Relaxed structures from a DFT study of interstitial B in In3AlAs4 (P-43m)

They can include metastable forms and reference structures, such as a clean host or a free molecule. Learned potentials proposed many of the starting structures, and made any amorphous part.

A periodic cell (Al6As24BIn18, charge +3), relaxed in r2SCAN+rVV10:
49
Lattice="-5.9727 -5.9727 5.9727 -5.9727 5.9727 5.9727 -5.9727 0 -11.9455" pbc="T T T"
As -7.383 1.421 -7.42
In -9.027 2.976 -6.052
In -8.974 -2.666 -5.99
Al -5.989 0.063 -5.913
As -10.229 -4.715 -4.715
As -13.317 -1.459 -4.582
As -7.349 -1.376 -4.475
As -10.516 1.419 -4.508
As -4.532 1.495 -4.549
In -11.896 3.102 -3.086
In -8.92 0.048 -2.966
In -3.01 0.014 -2.959
In -11.942 -2.941 -2.942
In -5.859 2.942 -2.855
As -10.406 -1.466 -1.459
As -4.563 -1.443 -1.452
As -7.414 1.463 -1.404
As -10.618 4.466 -1.289
As -13.514 1.294 -1.211
In -8.883 -2.963 0.048
Al -11.743 -0.02 -0.012
Al -5.955 -0.011 -0.022
In -8.921 2.987 0.071
B -14.445 0.431 0.438
As -13.52 -1.208 1.319
As -7.35 -1.416 1.447
As -1.467 -1.387 1.41
As -4.556 1.445 1.381
As -7.421 4.593 1.444
As -10.451 1.414 1.467
In -3.014 0.06 2.946
In -6.054 2.926 2.907
In -5.969 -3.031 2.971
In -8.903 -0.022 3.003
In -11.92 2.947 2.974
In -14.972 -0.031 3.315
As -4.617 4.451 4.447
As -7.394 -4.542 4.547
As -4.611 -1.348 4.463
As -10.498 -1.37 4.566
As -7.419 1.447 4.551
As -13.317 1.454 4.604
In -8.97 3.003 5.946
Al -5.965 5.908 5.881
In -8.96 -2.995 5.955
Al -11.913 0.013 6.035
Al -5.984 0.049 5.958
As -10.453 1.437 7.423
In -8.992 -0.118 8.925

A periodic cell (Al6As24BIn18, charge +1), relaxed in r2SCAN+rVV10:
49
Lattice="-5.9727 -5.9727 5.9727 -5.9727 5.9727 5.9727 -5.9727 0 -11.9455" pbc="T T T"
As -7.414 1.423 -7.398
In -8.758 -2.78 -6.114
Al -5.895 0.094 -5.963
In -8.974 2.978 -5.954
Al -11.939 0.031 -5.947
B -10.883 -4.894 -4.9
As -7.284 -1.314 -4.535
As -10.502 1.427 -4.515
As -9.807 -3.836 -3.839
In -5.946 -2.947 -2.952
In -14.927 -0.002 -2.961
In -8.929 0.022 -2.966
In -3.007 -0.018 -3.018
In -11.927 3 -2.996
In -12.08 -2.778 -2.784
As -4.528 -1.402 -1.404
As -13.343 1.43 -1.422
As -7.379 1.453 -1.421
As -10.514 4.551 -1.406
As -10.488 -1.312 -1.316
In -8.909 -2.942 0.03
Al -5.962 0.02 0.007
In -8.941 2.978 0.016
Al -11.916 0.087 0.092
As -10.468 -4.479 1.427
As -13.35 -1.433 1.423
As -4.543 1.433 1.429
As -7.398 4.538 1.44
As -7.373 -1.389 1.454
As -10.489 1.481 1.497
In -11.912 -2.978 3.004
In -5.976 -2.984 2.987
In -8.947 -0.001 3.015
In -3.002 0.001 2.963
In -5.987 2.962 2.973
In -14.716 -0.143 3.193
As -7.449 -4.539 4.489
As -4.566 -1.405 4.55
As -4.535 4.491 4.508
As -10.499 -1.418 4.57
As -7.395 1.433 4.56
As -13.261 1.458 4.655
Al -6.121 5.834 5.831
In -8.966 -3.009 5.968
Al -11.886 -0.008 6.049
In -8.989 2.951 5.968
As -7.412 -1.417 7.386
As -7.453 4.494 7.41
As -10.494 1.425 7.459

A periodic cell (Al6As24BIn18, charge -1), relaxed in r2SCAN+rVV10:
49
Lattice="-5.9727 -5.9727 5.9727 -5.9727 5.9727 5.9727 -5.9727 0 -11.9455" pbc="T T T"
As -7.261 1.177 -7.657
In -8.702 2.894 -6.162
Al -5.946 -0.076 -5.991
In -9.147 -3.064 -5.764
As -10.425 1.548 -4.624
As -7.472 -1.405 -4.541
As -4.614 1.449 -4.537
As -10.734 -4.789 -4.413
B -12.427 -4.098 -3.453
In -11.991 -1.961 -3.067
In -6.029 -2.904 -2.953
In -3.05 0.014 -2.98
In -8.872 0.183 -3.002
In -11.963 3.01 -3.004
As -16.352 -1.537 -1.526
As -4.557 -1.428 -1.4
As -13.454 1.529 -1.357
As -7.292 1.52 -1.428
As -10.471 4.44 -1.381
As -10.372 -1.12 -1.276
In -8.988 -3.02 -0.009
Al -5.961 0.009 0.012
Al -11.965 0.158 0.091
In -8.906 2.923 0.07
As -13.308 -1.443 1.403
As -7.498 -1.364 1.416
As -4.49 1.382 1.424
As -7.425 4.639 1.383
As -10.528 1.5 1.548
In -5.921 3.064 2.81
In -6.123 -2.934 2.984
In -14.935 -0.108 2.991
In -11.791 -2.805 3.091
In -3.164 -0.21 3.056
In -9.054 -0.031 3.112
As -7.364 1.56 4.37
As -7.342 -4.657 4.518
As -13.406 1.425 4.493
As -4.701 -1.527 4.677
As -10.293 -1.551 4.823
Al -5.914 5.768 5.845
Al -11.901 -0.001 5.884
Al -5.964 0.224 5.872
In -8.938 2.936 5.935
In -8.054 -3.612 6.84
As -7.673 -0.947 7.115
As -10.637 1.556 7.375
As -7.447 4.508 7.376
In -9.092 0.21 8.978

A periodic cell (Al6As24BIn18, charge -3), relaxed in r2SCAN+rVV10:
49
Lattice="-5.9727 -5.9727 5.9727 -5.9727 5.9727 5.9727 -5.9727 0 -11.9455" pbc="T T T"
As -7.443 1.369 -7.422
As -10.505 4.556 -7.315
In -9.129 -3.298 -6.026
Al -5.911 -0.043 -6.036
In -8.971 2.885 -5.948
Al -11.701 -5.771 -5.746
As -7.372 -1.544 -4.782
B -10.298 -4.696 -4.678
As -4.489 1.382 -4.607
As -13.317 4.551 -4.598
As -10.571 1.36 -4.546
As -10.109 -3.273 -3.221
In -9.192 -0.475 -3.217
In -2.902 -0.041 -3.061
In -5.923 2.855 -2.957
In -11.912 3.013 -2.988
In -6.058 -2.86 -2.911
In -12.3 -2.422 -2.43
As -7.491 1.247 -1.605
As -13.353 1.429 -1.518
As -10.411 4.565 -1.511
As -4.514 -1.355 -1.409
As -10.532 -1.002 -1.003
In -9.135 -3.185 -0.438
In -8.931 2.884 -0.124
Al -6.034 0.024 -0.016
Al -12.1 0.232 0.235
As -7.506 -1.542 1.233
As -7.346 4.451 1.347
As -13.282 -1.583 1.422
As -4.562 1.406 1.447
As -10.537 1.609 1.551
In -15.012 -0.06 2.622
In -8.983 -0.073 2.842
In -6.071 -2.923 2.93
In -2.998 -0.091 2.959
In -5.937 3.002 3.032
As -13.301 1.231 4.405
As -7.299 -4.625 4.529
As -10.431 -1.521 4.524
As -4.571 -1.477 4.546
As -7.451 1.379 4.464
Al -11.87 -0.056 5.914
Al -6.016 -0.012 5.937
In -8.947 2.975 5.95
In -8.898 -3.115 5.952
As -7.492 -1.407 7.38
As -10.559 1.455 7.384
In -9.031 0.01 8.948

A periodic cell (Al6As24BIn18, charge -3, atomic moments summing to 1 μB), relaxed in r2SCAN+rVV10:
49
Lattice="-5.9727 -5.9727 5.9727 -5.9727 5.9727 5.9727 -5.9727 0 -11.9455" pbc="T T T"
In -8.941 -0.092 -8.947
As -7.347 1.368 -7.465
As -10.529 -1.5 -7.37
As -10.485 4.532 -7.375
Al -6.027 -0.104 -5.983
In -8.948 2.84 -6.018
In -9.195 -3.28 -5.868
Al -11.753 -5.866 -5.833
B -10.426 -4.817 -4.606
As -7.479 -1.557 -4.62
As -4.54 1.317 -4.604
As -10.599 1.4 -4.552
As -10.391 -3.418 -3.182
In -9.01 -0.102 -3.077
In -2.91 -0.036 -3.047
In -11.969 3.019 -2.972
In -6.014 -2.919 -2.909
In -12.364 -2.048 -2.239
As -7.362 1.409 -1.53
As -13.447 1.458 -1.474
As -10.466 4.549 -1.469
As -4.522 -1.367 -1.413
As -10.103 -0.935 -0.874
In -9.243 -3.41 -0.591
In -8.958 2.914 -0.074
Al -6.024 -0.008 0.023
Al -12.053 0.098 0.044
As -7.521 -1.586 1.201
As -13.29 -1.595 1.357
As -4.523 1.387 1.438
As -7.353 4.479 1.352
As -10.578 1.54 1.489
In -15.008 -0.124 2.64
In -8.925 -0.047 2.802
In -6.054 -2.89 2.915
In -11.829 -3.023 2.961
In -5.921 3.002 2.981
As -13.271 1.164 4.363
As -7.423 1.417 4.436
As -7.296 -4.612 4.501
As -10.385 -1.468 4.5
In -8.89 -3.103 5.93
Al -11.864 -0.065 5.909
Al -6.025 -0.01 5.904
In -8.96 2.953 5.927
As -7.46 -1.399 7.301
As -7.383 4.534 7.332
As -10.575 1.458 7.371
In -9.011 -0.006 8.885

A periodic cell (Al6As24BIn18, charge -2, atomic moments summing to 0.3 μB), relaxed in r2SCAN+rVV10:
49
Lattice="-5.9727 -5.9727 5.9727 -5.9727 5.9727 5.9727 -5.9727 0 -11.9455" pbc="T T T"
As -7.259 1.137 -7.663
In -8.627 2.957 -6.261
Al -5.948 -0.093 -5.989
In -9.22 -3.045 -5.693
As -10.383 1.597 -4.661
As -7.48 -1.406 -4.534
As -4.607 1.449 -4.543
As -10.758 -4.832 -4.401
B -12.407 -4.077 -3.422
In -12.027 -1.91 -3.077
In -6.026 -2.906 -2.958
In -3.041 0.018 -2.976
In -8.889 0.197 -3.016
In -11.954 2.999 -3.014
As -16.375 -1.534 -1.539
As -4.557 -1.43 -1.401
As -7.279 1.527 -1.435
As -10.467 4.432 -1.376
As -10.363 -1.094 -1.29
As -13.464 1.571 -1.328
In -8.997 -3.005 -0.026
Al -5.959 0.019 0.01
Al -11.973 0.15 0.055
In -8.902 2.912 0.071
As -13.296 -1.439 1.393
As -7.507 -1.354 1.409
As -4.481 1.361 1.437
As -7.423 4.638 1.377
As -10.535 1.494 1.544
In -5.928 3.053 2.799
In -6.131 -2.931 2.971
In -14.929 -0.124 2.99
In -11.779 -2.796 3.088
In -3.159 -0.259 3.068
In -9.046 -0.006 3.119
As -7.337 1.55 4.39
As -7.351 -4.645 4.528
As -13.404 1.425 4.497
As -4.72 -1.538 4.689
As -10.291 -1.537 4.824
Al -5.936 5.746 5.845
Al -11.894 0.015 5.894
Al -5.943 0.199 5.931
In -8.956 2.91 5.927
In -8.038 -3.619 6.877
As -7.741 -0.943 7.053
As -10.628 1.539 7.405
As -7.464 4.486 7.363
In -9.035 0.183 9.009

A periodic cell (Al6As24BIn18, atomic moments summing to 0.5 μB), relaxed in r2SCAN+rVV10:
49
Lattice="-5.9727 -5.9727 5.9727 -5.9727 5.9727 5.9727 -5.9727 0 -11.9455" pbc="T T T"
As -7.426 1.422 -7.396
As -10.556 4.566 -7.349
In -8.755 -2.807 -6.062
Al -5.879 0.11 -5.988
In -8.98 2.986 -5.975
Al -11.959 0.038 -5.949
B -11.132 -4.6 -4.692
As -7.266 -1.282 -4.547
As -10.499 1.429 -4.529
As -9.566 -3.925 -3.816
In -12.077 -3.001 -3.058
In -5.974 -2.96 -2.965
In -8.964 -0.023 -2.971
In -3.004 -0.024 -3.022
In -11.92 3.004 -3.01
In -5.926 2.958 -2.977
In -14.938 0 -2.902
As -10.59 -1.413 -1.447
As -4.543 -1.408 -1.411
As -13.323 1.442 -1.425
As -7.398 1.433 -1.432
As -10.49 4.559 -1.433
In -8.939 -2.915 -0.05
Al -11.893 0.046 0.034
Al -5.959 0.033 0.016
Al -0.135 0.028 0
In -8.95 2.978 0.013
As -10.434 -4.481 1.405
As -13.299 -1.485 1.385
As -1.479 -1.46 1.442
As -7.389 -1.395 1.43
As -7.385 4.524 1.446
As -4.522 1.441 1.45
As -10.498 1.457 1.483
In -5.999 -2.983 2.989
In -8.954 -0.008 3.011
In -3.008 -0.029 3.003
In -5.947 2.99 3.007
In -14.611 -0.183 3.185
As -7.466 -4.542 4.485
As -7.4 1.443 4.545
As -10.517 -1.425 4.57
As -4.582 -1.436 4.581
As -13.23 1.443 4.695
In -8.952 -2.99 5.967
In -8.984 2.965 5.977
Al -11.862 -0.004 6.086
As -7.456 -1.361 7.387
As -10.477 1.437 7.49

A periodic cell (Al6As24BIn18, charge +2, atomic moments summing to 0.5 μB), relaxed in r2SCAN+rVV10:
49
Lattice="-5.9727 -5.9727 5.9727 -5.9727 5.9727 5.9727 -5.9727 0 -11.9455" pbc="T T T"
As -7.358 1.44 -7.437
In -8.979 -2.695 -5.985
In -9.017 2.941 -6.026
Al -5.978 0.073 -5.924
As -10.272 -4.704 -4.707
As -13.317 -1.468 -4.557
As -7.352 -1.369 -4.479
As -10.537 1.416 -4.485
As -4.553 1.509 -4.525
In -11.85 -3.012 -3.028
In -3.011 0.038 -2.963
In -11.956 3.028 -2.969
In -8.925 0.052 -2.948
As -10.421 -1.483 -1.465
As -4.555 -1.438 -1.455
As -7.38 1.489 -1.433
As -10.591 4.484 -1.288
As -13.502 1.32 -1.248
Al -11.772 -0.03 -0.028
Al -5.953 0.007 -0.029
In -8.896 -2.971 0.053
In -8.908 2.98 0.064
B -14.519 0.366 0.361
As -13.524 -1.249 1.312
As -7.354 -1.405 1.443
As -1.454 -1.427 1.44
As -4.551 1.444 1.399
As -10.462 1.409 1.455
As -7.415 4.592 1.455
In -6.017 2.958 2.934
In -5.967 -3.017 2.972
In -11.922 -2.9 3.021
In -8.91 -0.011 3.012
In -2.987 0.057 2.954
In -11.924 2.952 2.969
In -14.964 -0.023 3.268
As -4.609 -1.338 4.47
As -4.577 4.478 4.487
As -7.387 -4.542 4.552
As -10.493 -1.387 4.568
As -13.313 1.453 4.602
As -7.403 1.453 4.551
Al -5.979 5.898 5.916
In -8.955 -2.993 5.965
Al -11.907 0.006 6.028
Al -5.993 0.039 5.984
In -8.967 3.002 5.951
As -10.462 1.437 7.422
In -8.97 -0.094 8.931

A periodic cell (Al6As24BIn18, charge +3), relaxed in r2SCAN+rVV10:
49
Lattice="-5.9727 -5.9727 5.9727 -5.9727 5.9727 5.9727 -5.9727 0 -11.9455" pbc="T T T"
In -8.948 0.006 -8.916
As -7.384 1.415 -7.382
As -10.495 -1.385 -7.341
In -9.04 -3.054 -5.98
Al -5.857 0.105 -5.976
In -8.912 3.038 -6.031
As -10.581 1.571 -4.64
As -10.537 -4.556 -4.493
As -13.362 -1.391 -4.52
As -7.215 -1.23 -4.284
In -9.285 0.047 -3.051
In -2.925 0.064 -3.114
In -11.98 -2.996 -2.983
In -12.014 3.036 -3.019
B -6.415 -0.412 -2.543
As -4.757 -1.268 -1.623
As -7.252 1.227 -1.581
As -10.549 4.541 -1.461
As -10.544 -1.47 -1.416
As -16.47 -1.383 -1.445
As -13.36 1.476 -1.41
In -8.793 -2.874 -0.073
Al -11.977 -0.031 -0.025
In -9.008 3.036 -0.014
Al -5.896 0.062 0.191
As -10.364 -4.425 1.313
As -10.392 1.297 1.314
As -13.372 -1.429 1.441
As -1.479 -1.366 1.389
As -7.36 4.489 1.382
As -7.319 -1.416 1.489
As -4.45 1.501 1.494
In -11.826 -2.961 2.888
In -11.878 2.696 2.897
In -8.934 -0.06 3.019
In -14.94 -0.026 2.979
In -5.933 3.013 3.005
In -5.938 -2.986 3.058
As -7.405 -4.561 4.532
As -13.371 1.377 4.529
As -7.403 1.448 4.492
As -10.498 -1.463 4.559
Al -11.928 -0.022 5.946
In -8.895 -2.968 5.977
Al -6.008 0.034 5.984
In -8.893 2.894 6.046
As -10.564 1.454 7.389
In -8.964 0.051 8.945
Al -11.929 0.014 11.922

A periodic cell (Al6As24BIn18, charge +3), relaxed in r2SCAN+rVV10:
49
Lattice="-5.9727 -5.9727 5.9727 -5.9727 5.9727 5.9727 -5.9727 0 -11.9455" pbc="T T T"
As -7.418 1.437 -7.418
As -10.436 -1.391 -7.327
Al -5.991 0.026 -5.977
In -8.938 3.022 -6.017
Al -11.928 -5.94 -5.923
In -8.9 -2.957 -5.892
Al -11.875 0.029 -5.928
As -10.552 -4.458 -4.545
As -7.356 -1.388 -4.491
As -13.377 -1.336 -4.535
As -10.472 1.485 -4.548
As -4.607 1.462 -4.497
As -13.302 4.564 -4.481
In -2.931 0.102 -3.071
In -8.968 0.011 -2.987
In -11.885 2.985 -2.95
In -11.972 -2.94 -2.95
In -14.853 0.049 -2.897
As -7.452 1.505 -1.459
As -10.506 -1.406 -1.411
As -13.342 1.5 -1.387
As -10.533 4.587 -1.416
As -4.667 -1.575 -1.189
In -8.994 -3.059 -0.063
Al -11.945 0.004 0.005
Al -5.989 0.221 -0.011
In -8.967 3.057 -0.023
B -5.53 -2.524 0.454
As -7.168 -1.569 1.308
As -13.399 -1.391 1.401
As -10.474 1.446 1.391
As -7.398 4.563 1.433
As -4.518 1.485 1.461
In -15.036 -0.025 2.901
In -12.006 -2.911 2.984
In -2.983 0.004 2.971
In -12.003 2.907 2.973
In -5.918 3.071 2.966
In -9.05 0.082 3.065
In -5.989 -3.007 3.324
As -7.259 1.364 4.437
As -13.476 1.364 4.453
As -10.54 -1.416 4.564
As -7.523 -4.584 4.679
Al -12.033 0.045 5.905
In -8.633 2.951 5.947
In -8.984 -2.891 6.047
As -10.675 1.712 7.251
As -10.528 -1.34 10.508

A periodic cell (Al6As24BIn18, charge +2, atomic moments summing to 0.5 μB), relaxed in r2SCAN+rVV10:
49
Lattice="-5.9727 -5.9727 5.9727 -5.9727 5.9727 5.9727 -5.9727 0 -11.9455" pbc="T T T"
As -10.497 -1.442 -7.406
As -7.385 1.416 -7.403
In -8.935 2.967 -5.993
In -9.002 -2.949 -5.865
Al -6.056 0.023 -5.865
As -10.507 1.423 -4.58
As -10.513 -4.592 -4.474
As -13.31 -1.415 -4.535
As -4.522 1.422 -4.538
As -7.498 -1.364 -4.436
In -11.976 3.052 -3.231
In -11.931 -2.997 -2.965
In -14.871 0.003 -3.015
In -6.068 -2.934 -2.93
In -2.998 0.031 -2.941
In -9.042 0.065 -2.896
As -10.523 -1.457 -1.39
As -16.409 -1.362 -1.397
As -4.541 -1.436 -1.428
As -7.345 1.415 -1.433
As -13.19 1.577 -1.278
As -10.694 4.325 -1.219
B -11.586 2.599 -0.329
In -8.946 -3.007 0.005
Al -5.927 0.007 0.015
Al -11.982 -0.157 0.073
In -8.673 3.041 0.057
As -1.494 -1.339 1.349
As -10.638 1.582 1.279
As -7.381 -1.429 1.39
As -4.515 1.476 1.419
As -13.411 -1.515 1.512
As -7.311 4.645 1.526
In -8.89 0.009 2.946
In -11.875 -2.998 3.008
In -5.97 -2.969 2.984
In -3.003 0.031 2.999
In -5.885 3.031 3.011
In -14.956 -0.09 3.054
As -7.394 -4.501 4.545
As -10.49 -1.361 4.517
As -7.366 1.462 4.509
As -13.39 1.381 4.568
Al -5.96 -0.004 5.934
In -8.949 2.975 5.935
Al -5.955 -5.925 5.955
In -8.934 -2.927 5.968
Al -11.884 0.037 5.996
As -10.46 1.467 7.43

A periodic cell (Al6As24BIn18, charge +2, atomic moments summing to 0.6 μB), relaxed in r2SCAN+rVV10:
49
Lattice="-5.9727 -5.9727 5.9727 -5.9727 5.9727 5.9727 -5.9727 0 -11.9455" pbc="T T T"
As -7.494 1.428 -7.388
As -10.514 4.564 -7.331
In -9.076 -3.057 -5.909
Al -6.184 0.038 -5.862
In -9.004 2.974 -5.929
As -4.525 1.382 -4.619
As -7.598 -1.422 -4.487
As -10.611 1.452 -4.538
As -10.582 -4.619 -4.419
In -3.029 -0.03 -3.014
In -12.159 2.89 -3.016
In -12.015 -2.994 -2.95
In -6.16 -2.901 -2.917
In -9.16 0.01 -2.944
As -7.169 1.219 -1.656
As -4.492 -1.527 -1.463
As -10.62 -1.438 -1.352
As -13.546 1.389 -1.426
As -10.782 4.392 -1.252
In -8.962 -2.978 -0.024
Al -5.853 -0.086 -0.017
Al -12.156 -0.041 -0.032
Al -0.04 0.004 0.027
In -8.025 2.921 -0.022
B -10.281 2.996 0.022
As -10.733 1.575 1.301
As -7.404 -1.409 1.375
As -1.484 -1.393 1.448
As -4.525 1.448 1.385
As -13.447 -1.465 1.508
As -7.148 4.691 1.548
In -11.816 -2.954 2.891
In -8.935 0.116 2.853
In -6.023 -2.977 2.984
In -3.07 -0.018 3.012
In -15.017 -0.121 3.119
In -5.858 2.956 3.064
As -10.453 -1.356 4.443
As -7.425 -4.577 4.507
As -7.39 1.423 4.508
As -4.598 -1.467 4.573
As -13.419 1.373 4.56
In -8.934 -2.97 5.91
Al -11.823 0.076 5.921
Al -6.019 -0.032 5.974
In -8.895 2.959 5.97
As -7.436 -1.443 7.411
As -10.499 1.497 7.399
In -9.052 -0.044 8.918

A periodic cell (Al6As24BIn18, charge +1), relaxed in r2SCAN+rVV10:
49
Lattice="-5.9727 -5.9727 5.9727 -5.9727 5.9727 5.9727 -5.9727 0 -11.9455" pbc="T T T"
As -7.345 1.518 -7.814
As -10.492 -1.496 -7.4
Al -6.021 0.048 -6.181
In -8.934 2.932 -6.14
In -9.055 -3.087 -5.932
Al -11.948 -0.198 -5.908
As -7.428 -1.412 -4.665
As -10.524 1.395 -4.614
As -4.659 1.426 -4.613
As -10.855 -4.503 -4.499
As -13.304 -1.845 -4.468
B -12.305 -3.396 -3.406
In -3.083 -0.032 -3.061
In -8.801 0.164 -3.1
In -14.871 -0.202 -3.026
In -11.974 2.956 -3.027
In -6.015 -2.839 -2.941
In -11.079 -2.127 -2.139
As -13.42 1.38 -1.457
As -7.305 1.535 -1.462
As -10.536 4.498 -1.471
As -4.547 -1.406 -1.371
As -9.777 -0.679 -0.681
Al -0.134 -0.055 -0.052
Al -6.007 0.004 0.012
In -8.972 2.972 -0.011
In -8.823 -3.107 0.144
Al -12.004 0.164 0.154
As -13.471 -1.405 1.373
As -4.633 1.429 1.443
As -7.438 4.522 1.423
As -7.302 -1.486 1.52
As -10.533 1.556 1.568
In -11.927 -2.859 2.93
In -3.071 -0.07 2.897
In -15.085 0.034 2.924
In -5.895 -3.097 3.03
In -8.915 0.004 2.984
In -6.032 2.963 3.036
As -7.489 -4.593 4.469
As -10.499 -1.388 4.519
As -13.408 1.414 4.454
As -4.591 4.535 4.544
As -7.375 1.327 4.623
In -9.059 -3.077 5.906
Al -11.984 -0.025 5.945
In -9.005 2.885 5.953
As -10.486 1.301 7.409
As -7.47 4.462 7.361

A periodic cell (Al6As24BIn18, charge +1), relaxed in r2SCAN+rVV10:
49
Lattice="-5.9727 -5.9727 5.9727 -5.9727 5.9727 5.9727 -5.9727 0 -11.9455" pbc="T T T"
As -7.478 1.39 -7.443
In -9.025 -3.025 -6.022
Al -6.036 0.012 -5.991
In -9.071 2.906 -6.03
Al -11.956 -0.041 -5.947
As -10.579 -4.555 -4.59
As -7.472 -1.438 -4.597
As -4.584 1.4 -4.568
As -10.568 1.393 -4.533
In -6.022 2.958 -3.051
In -12.034 -3.043 -3.043
In -9.032 -0.037 -3.003
In -3.028 -0.012 -3.007
In -12.015 2.944 -3.016
In -6.161 -2.815 -2.83
As -10.59 -1.507 -1.497
As -13.487 1.391 -1.508
As -7.442 1.402 -1.467
As -10.61 4.545 -1.465
As -4.589 -1.335 -1.345
In -8.785 3.209 -0.208
Al -12.17 -0.179 -0.141
In -9.032 -3.026 -0.042
Al -0.051 -0.003 -0.035
Al -6.015 0.071 0.054
B -10.964 1.034 1.084
As -13.519 -1.535 1.396
As -7.44 -1.464 1.367
As -1.448 -1.433 1.407
As -7.331 4.649 1.402
As -4.573 1.458 1.451
As -9.851 2.14 2.081
In -15.026 -0.034 2.909
In -6.009 -3.012 2.957
In -3.042 -0.054 2.952
In -6.003 3.002 2.981
In -8.837 -0.156 3.108
As -7.451 -4.552 4.505
As -4.597 -1.453 4.519
As -10.592 -1.445 4.504
As -13.451 1.385 4.491
As -4.59 4.544 4.527
As -7.355 1.422 4.594
In -9.016 -3.018 5.924
Al -11.922 0.077 5.933
In -8.967 2.998 5.949
As -7.463 -1.474 7.354
As -10.521 1.467 7.359
In -9.035 -0.057 8.881

A periodic cell (Al6As24BIn18, atomic moments summing to 0.5 μB), relaxed in r2SCAN+rVV10:
49
Lattice="-5.9727 -5.9727 5.9727 -5.9727 5.9727 5.9727 -5.9727 0 -11.9455" pbc="T T T"
As -7.388 1.434 -7.435
In -8.917 -2.985 -6.032
Al -5.963 0.005 -6.017
In -8.919 2.99 -5.989
Al -11.908 -0.076 -5.93
As -10.492 -4.52 -4.602
As -7.381 -1.413 -4.6
As -10.48 1.423 -4.573
As -4.489 1.436 -4.626
As -13.346 -1.458 -4.505
In -11.899 -3.011 -2.99
In -8.93 -0.01 -3.022
In -11.94 2.976 -3.048
In -3.113 0.167 -2.814
As -10.486 -1.43 -1.461
As -13.355 1.421 -1.482
As -7.344 1.426 -1.509
As -10.544 4.601 -1.539
As -16.42 -1.368 -1.415
As -4.641 -1.394 -1.353
In -8.862 3.103 -0.219
In -8.889 -2.972 -0.069
Al -11.921 0.003 -0.039
Al -6.029 0.032 0.048
B -7.313 4.661 0.82
As -10.454 1.483 1.275
As -13.341 -1.42 1.394
As -7.421 -1.415 1.438
As -4.525 1.471 1.405
As -8.093 3.838 2.375
In -11.883 -2.977 2.918
In -5.932 -2.969 2.927
In -14.905 0.036 2.918
In -2.962 0.004 2.944
In -8.96 0.074 2.926
In -11.859 3.025 2.879
In -5.804 2.857 3.198
As -13.331 1.495 4.412
As -7.355 -4.476 4.545
As -10.465 -1.407 4.461
As -4.511 -1.429 4.505
As -7.377 1.315 4.634
Al -11.974 -0.007 5.825
In -8.964 2.982 5.932
Al -5.968 -5.959 5.959
In -8.937 -2.921 5.951
As -10.542 1.413 7.323
As -7.399 4.544 7.352
In -8.953 0.039 8.888

A periodic cell (Al6As24BIn18, atomic moments summing to 0.6 μB), relaxed in r2SCAN+rVV10:
49
Lattice="-5.9727 -5.9727 5.9727 -5.9727 5.9727 5.9727 -5.9727 0 -11.9455" pbc="T T T"
As -7.241 1.278 -7.627
As -10.627 -1.493 -7.287
In -8.765 2.936 -6.111
Al -5.917 -0.05 -5.993
In -9.103 -3.03 -5.807
As -7.45 -1.393 -4.552
As -10.439 1.523 -4.602
As -4.606 1.452 -4.52
As -10.724 -4.713 -4.388
B -12.529 -4.19 -3.528
In -12.001 -1.967 -3.083
In -6.001 -2.908 -2.977
In -3.037 0.02 -2.972
In -8.874 0.149 -2.99
In -11.959 3.01 -2.995
As -16.38 -1.513 -1.497
As -4.549 -1.422 -1.405
As -13.44 1.502 -1.364
As -7.307 1.506 -1.428
As -10.474 4.444 -1.379
As -10.371 -1.214 -1.285
In -8.941 -3.068 0.02
Al -5.965 0.006 0.005
Al -11.961 0.12 0.08
In -8.905 2.925 0.072
As -13.331 -1.431 1.423
As -7.49 -1.366 1.416
As -4.525 1.39 1.449
As -7.427 4.643 1.384
As -10.523 1.474 1.525
In -5.947 3.081 2.841
In -6.082 -2.91 2.976
In -3.119 -0.172 3.033
In -14.938 -0.082 3.024
In -11.81 -2.818 3.094
In -9.063 -0.051 3.105
As -7.38 1.542 4.375
As -7.32 -4.632 4.507
As -13.37 1.425 4.488
As -10.296 -1.571 4.82
Al -11.889 -0.015 5.885
Al -5.958 0.222 5.859
In -8.945 2.94 5.93
Al -5.931 5.811 5.874
In -8.145 -3.607 6.769
As -7.667 -0.993 7.119
As -10.625 1.544 7.371
As -7.438 4.503 7.377
In -9.1 0.198 8.986

A periodic cell (Al6As24BIn18, charge -1), relaxed in r2SCAN+rVV10:
49
Lattice="-5.9727 -5.9727 5.9727 -5.9727 5.9727 5.9727 -5.9727 0 -11.9455" pbc="T T T"
In -8.053 -0.556 -8.067
As -7.551 2.023 -7.597
B -6.426 -1.058 -6.432
Al -6.041 0.9 -6.078
In -9.173 -3.242 -5.958
In -9.144 3.234 -5.968
As -7.367 -1.786 -4.737
As -10.371 1.28 -4.733
As -10.706 -4.689 -4.457
In -11.893 -2.718 -3.199
In -8.721 -0.083 -3.181
In -11.9 2.744 -3.248
In -3.006 -0.046 -3.047
As -4.588 -1.455 -1.49
As -10.439 -1.304 -1.548
As -13.411 1.396 -1.507
As -7.319 1.399 -1.501
As -10.711 4.197 -1.413
Al -11.989 0.004 -0.051
In -8.899 -2.805 -0.045
Al -0.178 -0.013 -0.031
Al -5.842 0.091 0.018
In -8.973 2.819 -0.038
As -7.324 -1.349 1.409
As -7.455 4.466 1.355
As -10.407 -4.27 1.506
As -13.491 -1.314 1.483
As -10.499 1.295 1.45
As -4.322 1.201 1.605
In -5.909 2.894 2.815
In -5.959 -2.996 2.928
In -11.992 -2.83 3.014
In -8.918 -0.061 3.042
In -11.947 2.846 2.976
In -15.14 -0.074 3.179
As -7.48 -4.507 4.474
As -4.503 -1.491 4.496
As -7.4 1.505 4.483
As -4.723 4.628 4.452
As -10.537 -1.397 4.612
As -13.468 1.418 4.575
Al -5.955 0.001 5.793
In -9.076 -3.087 6.022
Al -12.022 0.001 5.983
In -9.019 2.976 5.957
As -7.454 -1.34 7.195
As -10.548 1.39 7.373
As -7.448 4.487 7.416
In -8.969 -0.058 8.919
